Relaxed structures from a DFT study of the reaction Si-Si + H2 → Si-H + H-Si of one molecule with one Si-Si bond in hydrogenated amorphous silicon, with 10% H (modelled as H12Si108)

They can include metastable forms, forms that only their symmetry keeps from distorting, and reference structures, such as a clean host or a free molecule. Many lattices were held, and may come from another functional. Learned potentials proposed many of the starting structures, and made any amorphous part.

A cell of the film after the reaction (14 H and 108 Si atoms), relaxed in r2SCAN+rVV10:
122
Lattice="12.8895 0.1706 -0.2173 0.1676 13.565 -0.2378 -0.2162 -0.2357 13.3633" pbc="T T T"
H 12.021 3.523 -0.25
Si 12.415 2.089 -0.171
Si 3.914 8.852 0.069
Si 11.414 10.686 0.174
Si 4.846 13.218 0.192
Si 6.188 6.14 0.376
Si 8.483 5.334 0.561
H 11.052 7.175 0.632
Si 0.763 11.09 0.625
Si 9.57 7.393 0.667
H 11.33 13.495 1.048
Si 3.195 3.24 1.235
Si 7.153 9.933 1.249
H 1.886 3.964 1.288
Si 8.536 13.339 1.272
Si 5.624 8.159 1.498
Si 6.518 12.145 1.496
Si 7.151 1.874 1.714
Si 2.412 9.748 1.664
Si 12.072 1.005 1.833
Si 4.813 4.865 1.796
Si 3.265 13.242 1.915
Si 0.995 12.838 2.14
Si 8.233 3.824 2.335
Si 9.055 9.073 2.293
Si 10.873 10.555 2.512
H 10.95 6.63 2.961
Si 3.429 1.735 3.055
Si 3.609 11.255 3.076
H 4.928 10.571 3.181
Si 9.773 12.652 3.16
H 12.786 4.676 3.285
Si 3.513 6.029 3.288
Si 2.399 8.059 3.327
Si 6.483 4.812 3.516
Si 5.689 1.569 3.627
Si 10.798 1.1 3.746
Si 4.796 7.961 3.717
Si 6.22 12.836 3.733
Si 9.408 2.901 4.126
Si 10.511 6.774 4.382
Si 8.642 8.203 4.416
Si 12.415 10.359 4.38
Si 0.692 12.257 4.451
Si 6.679 6.934 4.634
H 5.14 12.315 4.636
Si 8.171 12.118 4.781
Si 0.418 4.598 4.904
Si 2.733 4.653 5.062
Si 2.73 2.261 5.239
Si 6.001 3.293 5.218
Si 1.069 8.368 5.234
Si 2.878 11.924 5.218
Si 10.097 4.721 5.373
Si 12.197 0.672 5.481
Si 12.496 6.81 5.586
Si 7.965 2.223 5.847
Si 8.655 10.081 5.871
Si 0.513 2.521 6.009
H 11.247 4.24 6.202
Si 10.967 10.695 6.209
Si 7.629 0.099 6.712
Si 3.385 0.426 6.66
Si 6.779 6.34 6.886
Si 3.342 10.385 6.914
Si 11.377 12.941 6.897
Si 2.763 8.084 7.014
Si 3.26 5.635 7.123
Si 5.332 4.529 7.171
Si 8.84 5.298 7.198
Si 5.473 -0.05 7.681
Si 8.405 3.159 7.898
Si 12.1 7.308 7.877
Si 12.139 9.651 7.927
Si 7.395 10.1 7.919
Si 5.285 11.25 8.051
Si 9.461 13.376 8.11
Si 1.303 10.697 8.189
Si 0.847 2.875 8.32
Si 1.948 0.815 8.64
Si 6.679 7.949 8.603
Si 0.359 12.778 8.557
Si 10.168 6.287 8.798
Si 6.328 3.344 8.95
Si 2.139 4.711 9.068
Si 9.807 1.92 9.239
Si 8.962 11.341 9.3
Si 2.583 7.979 9.424
Si 11.902 2.99 9.623
Si 5.52 1.21 9.668
Si 0.801 6.521 9.715
Si 11.122 10.473 9.896
Si 8.264 6.949 9.97
Si 4.864 7.609 10.087
Si 2.207 10.105 10.217
Si 4.349 10.994 10.214
Si 12.33 12.494 10.444
Si 7.215 4.868 10.504
Si 3.31 0.967 10.606
Si 10.911 4.956 10.611
H 12.575 2.213 10.716
Si 3.344 4.547 11.218
Si 6.973 0.536 11.424
Si 8.991 1.791 11.391
Si 12.294 6.77 11.417
Si 8.052 11.875 11.382
Si 5.319 5.761 11.458
Si 5.071 9.345 11.617
Si 3.448 12.57 11.594
Si 11.02 8.89 11.683
Si 8.976 4.11 11.862
Si 8.817 8.135 11.926
Si 1.323 11.532 11.881
Si 10.81 0.407 11.983
H 2.37 5.297 12.078
Si 7.24 9.836 12.301
Si 3.63 2.511 12.364
H 0.138 6.302 12.9
H 2.956 7.433 12.889
Si 9.794 12.35 12.906
H 0.753 1.549 13.047
Si 5.609 1.397 13.154

A cell of the film after the reaction (14 H and 108 Si atoms), relaxed in r2SCAN+rVV10:
122
Lattice="12.8895 0.1706 -0.2173 0.1676 13.565 -0.2378 -0.2162 -0.2357 13.3633" pbc="T T T"
Si 12.367 2.1 -0.177
Si 4.001 9.033 0.133
Si 4.78 13.202 0.148
Si 11.5 10.655 0.191
Si 6.197 6.149 0.362
Si 8.468 5.304 0.55
H 11.063 7.11 0.606
Si 9.586 7.352 0.646
Si 0.872 11.083 0.657
H 11.239 13.511 1.017
Si 3.16 3.36 1.222
H 1.851 4.084 1.229
Si 7.228 9.917 1.189
Si 8.546 13.307 1.199
Si 6.542 12.118 1.313
Si 5.69 8.179 1.481
Si 7.123 1.808 1.722
Si 11.961 1.026 1.819
Si 4.798 4.938 1.796
Si 3.158 13.388 1.843
Si 2.723 10.042 1.871
Si 0.92 12.892 2.101
Si 8.168 3.788 2.316
Si 9.1 9.041 2.276
Si 10.909 10.537 2.531
H 10.937 6.595 2.943
Si 3.376 1.841 2.992
Si 9.661 12.584 3.152
H 12.744 4.692 3.256
Si 3.552 6.167 3.29
Si 3.83 11.716 3.302
Si 2.521 8.204 3.38
Si 6.419 4.736 3.523
Si 5.99 12.57 3.519
Si 5.601 1.418 3.591
Si 10.666 1.068 3.728
Si 4.921 8.142 3.725
Si 9.354 2.912 4.11
Si 10.52 6.771 4.367
Si 8.621 8.154 4.385
Si 12.484 10.388 4.413
Si 0.627 12.364 4.413
Si 6.657 6.868 4.619
Si 7.958 12.014 4.705
Si 0.397 4.636 4.866
Si 2.706 4.713 4.998
Si 2.701 2.382 5.172
Si 5.913 3.183 5.197
Si 1.188 8.365 5.302
Si 2.786 12.414 5.254
Si 12.1 0.732 5.447
Si 10.084 4.718 5.361
Si 12.515 6.848 5.549
Si 7.917 2.193 5.814
H 3.437 9.702 5.813
Si 8.619 10.046 5.829
Si 0.47 2.562 5.989
H 11.219 4.228 6.206
Si 10.942 10.697 6.171
Si 7.577 0.056 6.628
H 4.239 8.041 6.599
Si 3.402 0.721 6.708
Si 3.219 10.788 6.793
Si 6.709 6.295 6.881
Si 11.364 12.945 6.874
Si 2.858 7.688 7.06
Si 5.281 4.454 7.164
Si 8.79 5.263 7.172
Si 3.131 5.351 7.215
Si 5.462 0.018 7.678
Si 12.094 7.284 7.847
Si 8.357 3.122 7.87
Si 12.094 9.628 7.893
Si 7.338 10.086 7.868
Si 5.242 11.304 7.981
Si 9.411 13.334 8.041
Si 1.261 10.665 8.13
Si 0.702 2.838 8.33
Si 0.356 12.76 8.527
Si 6.656 7.931 8.588
Si 1.905 0.858 8.652
Si 10.152 6.251 8.751
Si 6.31 3.333 8.955
Si 2.032 4.577 9.148
Si 9.72 1.865 9.223
Si 8.928 11.315 9.249
Si 2.645 7.95 9.409
Si 11.796 2.933 9.618
Si 5.509 1.216 9.699
Si 0.818 6.51 9.682
Si 8.272 6.944 9.937
Si 11.1 10.458 9.87
Si 4.887 7.616 10.127
Si 2.219 10.095 10.14
Si 4.349 11.015 10.155
Si 12.323 12.471 10.413
Si 7.21 4.87 10.484
Si 3.276 1.003 10.61
Si 10.884 4.939 10.583
H 12.498 2.178 10.709
Si 3.329 4.535 11.24
Si 6.956 0.506 11.444
Si 8.962 1.761 11.394
Si 12.295 6.756 11.37
Si 8.088 11.856 11.357
Si 5.314 5.749 11.452
Si 3.412 12.577 11.534
Si 5.104 9.401 11.596
Si 11.046 8.88 11.673
Si 8.958 4.09 11.846
Si 1.321 11.49 11.847
Si 8.851 8.1 11.9
Si 10.814 0.391 11.951
H 2.381 5.317 12.104
Si 7.294 9.812 12.25
Si 3.624 2.521 12.395
H 0.132 6.272 12.854
Si 9.85 12.314 12.882
H 2.817 7.749 13.028
H 0.721 1.578 13.102
H 11.742 3.291 13.066
Si 5.583 1.369 13.163

A cell of the film with the gas or its products, at a minimum along the reaction's path (14 H and 108 Si atoms), relaxed in r2SCAN+rVV10:
122
Lattice="12.8895 0.1706 -0.2173 0.1676 13.565 -0.2378 -0.2162 -0.2357 13.3633" pbc="T T T"
H 11.982 3.508 -0.238
Si 12.371 2.075 -0.129
Si 3.985 8.917 0.144
Si 11.492 10.658 0.193
Si 4.758 13.21 0.18
Si 6.192 6.142 0.372
Si 8.456 5.276 0.572
H 11.058 7.076 0.621
Si 0.849 11.138 0.645
Si 9.581 7.322 0.661
H 11.226 13.485 1.046
Si 7.25 9.925 1.187
Si 8.536 13.291 1.214
Si 3.174 3.406 1.253
H 1.836 4.076 1.272
Si 6.53 12.113 1.33
Si 5.755 8.179 1.46
Si 7.109 1.77 1.72
Si 2.639 9.995 1.763
Si 11.947 0.989 1.86
Si 4.737 5.057 1.883
Si 3.135 13.399 1.885
Si 0.911 12.869 2.169
Si 8.174 3.723 2.31
Si 9.107 9.022 2.277
Si 10.877 10.541 2.517
Si 3.382 1.86 3.016
H 11.102 6.603 2.97
Si 3.816 11.639 3.227
Si 9.645 12.567 3.168
H 12.786 4.72 3.316
Si 2.188 8.248 3.34
Si 3.547 6.334 3.433
Si 6.445 4.67 3.518
Si 5.965 12.529 3.537
Si 5.597 1.385 3.606
Si 10.68 1.028 3.779
Si 5.266 7.874 3.754
Si 9.324 2.85 4.132
H 3.096 9.063 4.224
Si 10.593 6.704 4.37
Si 8.776 8.146 4.412
H 5.113 9.21 4.413
Si 12.353 10.378 4.417
Si 0.649 12.262 4.469
Si 6.981 6.704 4.636
Si 7.945 11.981 4.72
Si 0.443 4.618 4.927
Si 2.753 4.737 5.07
Si 2.744 2.316 5.232
Si 5.904 3.152 5.217
Si 10.08 4.664 5.344
Si 0.903 8.348 5.276
Si 2.825 12.011 5.285
Si 12.151 0.688 5.475
Si 12.466 6.752 5.682
Si 7.895 2.156 5.849
Si 8.625 10.031 5.869
Si 0.514 2.53 6
H 11.243 4.135 6.127
Si 10.915 10.719 6.229
Si 7.558 0.013 6.66
Si 3.365 0.473 6.681
Si 6.823 6.26 6.903
Si 3.301 10.394 6.911
Si 11.364 12.953 6.909
Si 2.693 8.095 7.005
Si 5.323 4.489 7.163
Si 8.881 5.221 7.222
Si 3.269 5.648 7.158
Si 5.606 13.494 7.461
Si 8.381 3.093 7.892
Si 12.067 7.302 7.935
Si 12.107 9.65 7.928
Si 7.364 10.058 7.915
Si 5.253 11.223 8.053
Si 9.407 13.33 8.069
Si 1.281 10.692 8.206
Si 0.809 2.882 8.321
Si 6.672 7.905 8.595
Si 0.347 12.78 8.562
Si 1.923 0.838 8.656
Si 10.169 6.234 8.833
Si 6.317 3.321 8.955
Si 2.123 4.704 9.073
Si 9.766 1.859 9.24
Si 8.943 11.304 9.277
Si 2.563 7.981 9.423
Si 11.867 2.948 9.627
Si 5.505 1.197 9.684
Si 0.796 6.51 9.739
Si 11.104 10.455 9.905
Si 8.258 6.91 9.968
Si 4.849 7.603 10.081
Si 2.193 10.102 10.234
Si 4.338 10.988 10.224
Si 12.305 12.487 10.436
Si 7.197 4.843 10.509
Si 3.287 1.004 10.621
Si 10.908 4.915 10.649
H 12.556 2.163 10.705
Si 3.331 4.558 11.22
Si 6.95 0.499 11.436
Si 8.964 1.754 11.399
Si 12.302 6.733 11.441
Si 8.068 11.844 11.365
Si 5.309 5.762 11.456
Si 5.087 9.338 11.618
Si 3.412 12.59 11.56
Si 11.046 8.862 11.698
Si 8.953 4.072 11.869
Si 8.848 8.079 11.919
Si 1.302 11.562 11.871
Si 10.802 0.393 11.985
H 2.368 5.321 12.083
Si 7.282 9.788 12.248
Si 3.625 2.548 12.402
H 0.144 6.275 12.929
Si 9.828 12.303 12.89
H 2.898 7.55 13.046
H 0.723 1.534 13.147
Si 5.574 1.363 13.16

A cell of the film after the reaction (14 H and 108 Si atoms), relaxed in r2SCAN+rVV10:
122
Lattice="12.8895 0.1706 -0.2173 0.1676 13.565 -0.2378 -0.2162 -0.2357 13.3633" pbc="T T T"
H 11.993 3.499 -0.214
Si 12.388 2.066 -0.116
Si 3.987 8.929 0.148
Si 11.513 10.648 0.215
Si 4.778 13.205 0.194
Si 6.188 6.136 0.392
Si 8.458 5.276 0.585
H 11.064 7.076 0.635
Si 9.587 7.322 0.673
Si 0.887 11.074 0.695
H 11.252 13.468 1.062
Si 7.251 9.918 1.202
Si 8.552 13.296 1.235
Si 3.177 3.371 1.262
H 1.84 4.044 1.285
Si 6.548 12.112 1.345
Si 5.738 8.182 1.479
Si 7.117 1.778 1.749
Si 11.978 0.972 1.872
Si 4.735 5.029 1.889
Si 2.674 9.908 1.856
Si 3.16 13.35 1.907
H 0.582 7.539 2.219
Si 0.933 12.841 2.181
Si 8.17 3.746 2.347
Si 9.11 9.021 2.291
Si 10.891 10.534 2.538
Si 3.382 1.824 3.028
H 11.034 6.596 2.97
Si 1.811 7.942 2.981
Si 9.664 12.568 3.185
H 12.78 4.695 3.313
Si 3.832 11.595 3.272
Si 3.444 6.316 3.357
Si 6.426 4.699 3.542
Si 5.599 1.376 3.627
Si 5.981 12.511 3.555
Si 5.098 7.908 3.745
Si 10.7 1.031 3.788
Si 9.354 2.865 4.149
Si 10.578 6.725 4.388
Si 8.725 8.141 4.418
H 4.756 9.209 4.4
Si 12.402 10.36 4.42
Si 0.665 12.263 4.484
Si 6.858 6.774 4.654
Si 7.966 11.984 4.738
Si 0.428 4.616 4.926
Si 2.739 4.732 5.051
Si 2.743 2.313 5.237
Si 5.916 3.153 5.229
Si 1.05 8.36 5.186
Si 2.837 12.022 5.312
Si 10.101 4.68 5.371
Si 12.164 0.684 5.491
Si 12.516 6.813 5.627
Si 7.914 2.164 5.858
Si 8.642 10.028 5.878
Si 0.517 2.532 6.012
H 11.255 4.17 6.177
Si 10.945 10.695 6.228
Si 7.576 0.021 6.67
Si 3.38 0.485 6.699
Si 6.806 6.269 6.918
Si 3.332 10.413 6.935
Si 11.38 12.936 6.917
Si 2.77 8.102 6.968
Si 3.278 5.641 7.138
Si 5.327 4.479 7.175
Si 8.867 5.23 7.223
Si 5.458 -0.056 7.713
Si 8.381 3.1 7.906
Si 12.095 7.297 7.904
Si 12.126 9.641 7.941
Si 7.385 10.063 7.928
Si 5.282 11.24 8.07
Si 9.426 13.329 8.077
Si 1.298 10.684 8.213
Si 0.823 2.883 8.33
Si 6.682 7.913 8.612
Si 0.361 12.773 8.58
Si 1.933 0.838 8.67
Si 10.183 6.24 8.815
Si 6.319 3.324 8.976
Si 2.141 4.709 9.07
Si 9.78 1.865 9.242
Si 8.961 11.306 9.294
Si 2.575 7.98 9.398
Si 11.879 2.955 9.633
Si 5.516 1.197 9.706
Si 0.808 6.513 9.726
Si 11.121 10.45 9.916
Si 8.28 6.917 9.971
Si 4.854 7.609 10.09
Si 2.216 10.091 10.238
Si 4.352 10.995 10.235
Si 7.212 4.853 10.52
Si 12.331 12.471 10.462
Si 3.295 0.995 10.638
Si 10.914 4.923 10.641
H 12.56 2.169 10.715
Si 3.349 4.556 11.223
Si 8.985 1.753 11.404
Si 12.314 6.737 11.432
Si 8.087 11.842 11.386
Si 6.968 0.499 11.456
Si 5.321 5.768 11.469
Si 5.093 9.345 11.629
Si 3.418 12.581 11.583
Si 11.057 8.862 11.71
Si 8.967 4.074 11.879
Si 8.86 8.08 11.929
Si 1.323 11.517 11.904
Si 10.819 0.386 11.997
H 2.379 5.318 12.081
Si 7.29 9.786 12.261
Si 3.64 2.545 12.408
H 0.161 6.268 12.913
Si 9.849 12.302 12.912
H 2.898 7.567 13.038
Si 5.59 1.363 13.18
H 0.738 1.532 13.15

A cell of the film with the gas or its products, at a minimum along the reaction's path (14 H and 108 Si atoms), relaxed in r2SCAN+rVV10:
122
Lattice="12.8895 0.1706 -0.2173 0.1676 13.565 -0.2378 -0.2162 -0.2357 13.3633" pbc="T T T"
H 11.979 3.513 -0.255
Si 12.371 2.079 -0.163
Si 3.983 8.959 0.084
Si 11.485 10.666 0.169
Si 4.761 13.224 0.15
Si 6.19 6.156 0.349
Si 8.461 5.302 0.547
H 11.049 7.125 0.6
Si 9.57 7.355 0.633
Si 0.859 11.085 0.657
H 11.251 13.47 1.017
Si 3.148 3.363 1.181
H 1.841 4.089 1.197
Si 7.189 9.921 1.169
Si 8.532 13.323 1.192
Si 6.532 12.132 1.299
Si 5.664 8.176 1.482
Si 7.099 1.819 1.7
Si 11.971 0.981 1.825
Si 4.784 4.945 1.776
Si 2.717 9.994 1.792
Si 3.153 13.372 1.869
Si 0.928 12.853 2.141
Si 9.064 9.049 2.247
Si 8.165 3.78 2.313
Si 10.856 10.546 2.489
H 10.952 6.611 2.917
Si 3.351 1.853 2.977
Si 9.646 12.588 3.14
H 12.805 4.706 3.237
Si 3.861 11.625 3.231
Si 3.536 6.16 3.283
Si 2.489 8.198 3.366
Si 6.41 4.742 3.503
Si 5.982 12.572 3.509
Si 5.577 1.43 3.578
Si 10.688 1.043 3.738
Si 4.89 8.155 3.735
Si 9.343 2.877 4.106
Si 10.507 6.755 4.336
Si 8.619 8.161 4.359
Si 12.385 10.368 4.361
Si 0.648 12.267 4.437
Si 6.655 6.883 4.583
Si 7.95 12.013 4.695
Si 0.426 4.629 4.86
Si 2.744 4.706 5.034
Si 2.7 2.289 5.192
Si 5.894 3.204 5.193
Si 1.067 8.409 5.225
Si 10.089 4.698 5.322
Si 2.814 11.977 5.254
Si 12.146 0.688 5.446
Si 12.494 6.831 5.539
Si 7.888 2.189 5.808
Si 8.603 10.044 5.826
Si 0.48 2.55 5.969
H 11.244 4.216 6.143
Si 10.916 10.692 6.171
Si 7.547 0.047 6.625
Si 3.325 0.433 6.635
Si 6.797 6.347 6.842
Si 3.309 10.395 6.897
Si 11.346 12.936 6.863
Si 2.745 8.094 7.013
Si 5.352 4.561 7.147
Si 3.263 5.655 7.116
Si 8.842 5.272 7.154
Si 5.421 -0.042 7.657
H 3.307 2.775 7.833
Si 8.373 3.136 7.845
Si 12.084 7.312 7.836
Si 12.1 9.655 7.893
Si 7.362 10.089 7.886
Si 5.255 11.255 8.023
Si 9.398 13.348 8.028
H 4.011 2.763 8.113
Si 1.273 10.69 8.179
Si 0.763 2.889 8.296
Si 0.317 12.768 8.538
Si 1.875 0.826 8.616
Si 6.665 7.941 8.574
Si 10.164 6.264 8.756
Si 6.335 3.365 8.938
Si 2.084 4.719 9.038
Si 9.746 1.886 9.193
Si 8.936 11.329 9.252
Si 2.567 7.986 9.418
Si 11.837 2.964 9.592
Si 5.503 1.219 9.651
Si 0.778 6.534 9.682
Si 8.269 6.944 9.926
Si 11.094 10.463 9.87
Si 4.851 7.617 10.065
Si 2.187 10.111 10.209
Si 4.33 11.009 10.188
Si 12.302 12.479 10.427
Si 7.215 4.881 10.49
Si 3.268 0.999 10.568
Si 10.888 4.943 10.588
H 12.521 2.188 10.681
Si 3.329 4.565 11.175
Si 8.067 11.863 11.347
Si 6.944 0.518 11.41
Si 8.959 1.774 11.359
Si 5.31 5.772 11.431
Si 12.281 6.756 11.383
Si 3.4 12.598 11.538
Si 5.091 9.366 11.577
Si 11.034 8.881 11.665
Si 8.96 4.093 11.845
Si 10.794 0.406 11.949
Si 8.84 8.104 11.887
Si 1.3 11.541 11.872
H 2.369 5.331 12.038
Si 7.274 9.809 12.232
Si 3.61 2.54 12.337
H 0.136 6.283 12.859
Si 9.827 12.327 12.872
H 2.835 7.644 12.981
Si 5.566 1.386 13.132
H 0.719 1.541 13.096

A cell of the film after the reaction (14 H and 108 Si atoms), relaxed in r2SCAN+rVV10:
122
Lattice="12.8895 0.1706 -0.2173 0.1676 13.565 -0.2378 -0.2162 -0.2357 13.3633" pbc="T T T"
H 11.972 3.522 -0.237
Si 12.365 2.09 -0.129
Si 3.999 8.969 0.113
Si 11.522 10.67 0.198
Si 4.762 13.243 0.186
Si 6.208 6.183 0.369
Si 8.467 5.321 0.591
H 11.076 7.117 0.634
Si 9.599 7.361 0.658
Si 0.883 11.151 0.69
H 11.275 13.476 1.055
Si 3.192 3.328 1.219
H 1.866 4.024 1.24
Si 7.22 9.924 1.19
Si 8.577 13.305 1.186
Si 6.555 12.139 1.292
Si 5.682 8.198 1.515
Si 7.204 1.822 1.645
Si 4.765 4.98 1.761
Si 2.734 10.047 1.793
Si 11.961 1.011 1.869
Si 3.193 13.45 1.935
Si 0.957 12.919 2.185
Si 9.087 9.04 2.281
Si 8.138 3.808 2.368
Si 10.879 10.543 2.514
H 10.941 6.54 2.943
Si 3.45 1.909 3.08
Si 3.509 6.251 3.213
Si 3.872 11.65 3.24
Si 9.651 12.573 3.152
H 12.806 4.66 3.277
Si 5.681 1.35 3.448
Si 2.488 8.272 3.357
Si 6.333 4.741 3.523
Si 6.018 12.528 3.519
Si 10.644 1.044 3.765
Si 4.896 8.18 3.758
Si 9.276 2.861 4.164
Si 10.521 6.706 4.367
Si 8.633 8.122 4.385
Si 12.408 10.393 4.382
Si 0.664 12.308 4.475
Si 6.636 6.875 4.627
Si 7.973 11.973 4.714
Si 0.486 4.62 4.874
Si 2.793 4.822 4.963
Si 1.078 8.431 5.234
Si 5.773 3.245 5.251
Si 2.84 11.989 5.273
Si 10.083 4.662 5.372
Si 12.095 0.7 5.478
Si 3.478 2.559 5.483
Si 12.527 6.822 5.549
H 1.669 2.039 5.614
Si 7.755 2.135 5.81
Si 8.632 10.011 5.851
Si 0.327 2.612 6.103
H 11.242 4.168 6.193
Si 10.94 10.685 6.197
Si 7.549 -0.006 6.654
Si 3.398 0.417 6.665
Si 6.8 6.348 6.894
Si 3.334 10.408 6.914
Si 11.36 12.926 6.902
H 3.352 3.105 6.989
Si 2.768 8.114 7.009
Si 3.265 5.682 7.118
Si 8.832 5.242 7.197
Si 5.328 4.596 7.271
Si 5.614 13.469 7.479
Si 8.305 3.105 7.855
Si 12.104 7.296 7.855
Si 12.132 9.646 7.915
Si 7.405 10.074 7.917
Si 5.289 11.217 8.069
Si 9.412 13.343 8.056
Si 1.302 10.7 8.21
Si 0.788 2.903 8.38
Si 0.358 12.788 8.549
Si 1.932 0.852 8.612
Si 6.701 7.945 8.612
Si 10.182 6.232 8.781
Si 6.3 3.347 9.001
Si 2.125 4.724 9.042
Si 9.741 1.894 9.196
Si 8.968 11.322 9.274
Si 2.584 7.991 9.422
Si 11.842 2.95 9.647
Si 5.505 1.195 9.68
Si 0.803 6.526 9.7
Si 11.131 10.471 9.889
Si 8.295 6.929 9.957
Si 4.868 7.624 10.077
Si 2.206 10.109 10.245
Si 4.351 11 10.228
Si 12.332 12.499 10.437
Si 7.232 4.872 10.53
Si 3.282 1.002 10.591
Si 10.904 4.935 10.635
H 12.48 2.155 10.747
Si 3.35 4.573 11.195
Si 6.963 0.503 11.424
Si 8.97 1.769 11.373
Si 12.308 6.756 11.402
Si 8.09 11.85 11.363
Si 5.328 5.785 11.452
Si 5.113 9.355 11.608
Si 3.421 12.603 11.564
Si 11.077 8.888 11.688
Si 8.971 4.084 11.893
Si 8.88 8.108 11.908
Si 1.319 11.562 11.892
Si 10.81 0.406 11.97
H 2.388 5.336 12.06
Si 7.3 9.799 12.251
Si 3.632 2.546 12.357
H 0.163 6.285 12.879
Si 9.859 12.303 12.876
H 2.852 7.648 13.022
Si 5.591 1.381 13.139
H 0.716 1.552 13.143

A cell of the film with the gas or its products, at a minimum along the reaction's path (14 H and 108 Si atoms), relaxed in r2SCAN+rVV10:
122
Lattice="13.0923 -0.1068 0.4186 -0.1023 13.1515 -0.1951 0.4196 -0.1973 13.6696" pbc="T T T"
H 3.523 3.299 0.281
Si 2.1 5.994 0.321
H 6.945 0.479 0.405
Si 9.216 2.65 0.387
Si 8.855 10.158 0.526
Si 12.312 4.703 0.554
Si 4.538 8.504 0.599
Si 4.972 10.805 0.611
Si 9.538 12.308 1.09
Si 11.391 2.694 1.341
Si 3.605 4.363 1.325
Si 5.906 5.063 1.309
Si 0.184 6.332 1.665
Si 3.127 11.769 1.675
Si 11.8 12.349 1.694
Si 6.862 10.598 1.802
Si 7.883 3.872 1.856
Si 7.837 7.538 1.945
Si 12.947 10.204 1.91
Si 9.322 5.784 1.999
Si 9.695 8.942 2.307
Si 11.913 8.197 2.569
Si 4.336 7.942 2.878
Si 8.097 12.174 2.879
Si 3.337 0.651 3.115
Si 6.13 6.513 3.136
Si 1.486 10.8 3.087
Si 2.842 3.042 3.263
Si 11.707 2.568 3.676
Si 5.866 9.514 3.679
Si 0.796 6.003 3.938
Si 1.236 12.983 3.935
Si 12.156 0.242 4.016
Si 7.812 2.951 4.044
Si 9.293 10.538 4.04
Si 0.624 3.635 4.18
Si 10.042 6.002 4.314
Si 7.382 0.677 4.465
Si 2.765 7.358 4.52
Si 5.065 0.153 4.78
Si 9.938 3.719 4.831
Si 11.998 7.293 4.754
Si 1.616 9.353 4.951
Si 7.736 9.184 5.134
Si 4.937 11.034 5.232
Si 10.658 12.058 5.219
Si 3.85 3.334 5.375
Si 6.379 6.123 5.422
Si 6.214 3.833 5.506
Si 8.526 7.107 5.839
Si 2.002 12.814 6.118
Si 8.807 0.061 6.254
Si 2.897 10.68 6.338
Si 4.326 6.864 6.374
Si 3.908 1.226 6.492
Si 12.68 8.763 6.48
Si 6.442 10.179 6.795
Si 12.94 3.358 6.901
Si 3.152 4.897 7.016
Si 11.649 10.882 7.005
Si 10.575 3.54 7.061
Si 0.145 12.569 7.436
Si 6.971 3.239 7.646
Si 8.989 1.921 7.665
Si 0.902 5.236 7.729
Si 7.93 11.69 7.658
Si 5.463 8.353 7.956
Si 9.239 7.909 8.078
Si 9.684 10.268 8.224
Si 13.083 1.577 8.405
Si 5.184 1.918 8.351
Si 13.034 7.268 8.352
Si 2.481 10.182 8.646
H 4.558 6.215 8.777
H 7.512 12.527 8.812
Si 3.637 3.554 8.89
Si 10.31 4.712 9.102
Si 7.26 7.258 9.203
H 5.331 12.059 9.312
H 5.501 0.951 9.431
Si 1.666 2.446 9.436
Si 6.827 4.932 9.439
Si 10.936 6.918 9.432
Si 1.08 11.881 9.437
Si 1.366 8.279 9.568
Si 4.323 9.296 9.72
Si 9.22 1.587 9.947
Si 0.769 4.509 10.103
Si 4.521 5.413 10.058
Si 11.559 1.563 10.172
H 3.704 0.328 10.449
H 7.116 10.821 10.41
Si 5.644 11.059 10.368
Si 8.604 3.873 10.506
Si 10.028 10.771 10.479
Si 2.246 0.572 10.656
Si 11.645 3.761 10.787
Si 3.342 7.438 10.775
Si 12.308 11.056 11.062
Si 9.418 -0.216 11.463
Si 7.352 7.894 11.562
H 6.291 8.941 11.724
Si 13.078 8.965 11.799
H 5.986 2.83 11.872
Si 11.141 7.549 11.859
Si 11.742 0.044 12.004
Si 9.36 9.068 12.014
H 2.135 3.124 12.43
Si 9.935 4.071 12.4
Si 1.496 4.473 12.356
Si 4.851 11.809 12.395
H 6.146 2.397 12.461
H 5.258 0.096 12.85
Si 1.945 0.552 12.943
Si 3.063 7.836 13.062
Si 2.632 11.566 13.149
Si 1.428 9.54 13.187
Si 8.783 0.342 13.596
Si 10.901 5.814 13.562
H 2.938 1.38 13.686
Si 6.828 6.912 13.73
Si 12.83 0.654 13.982
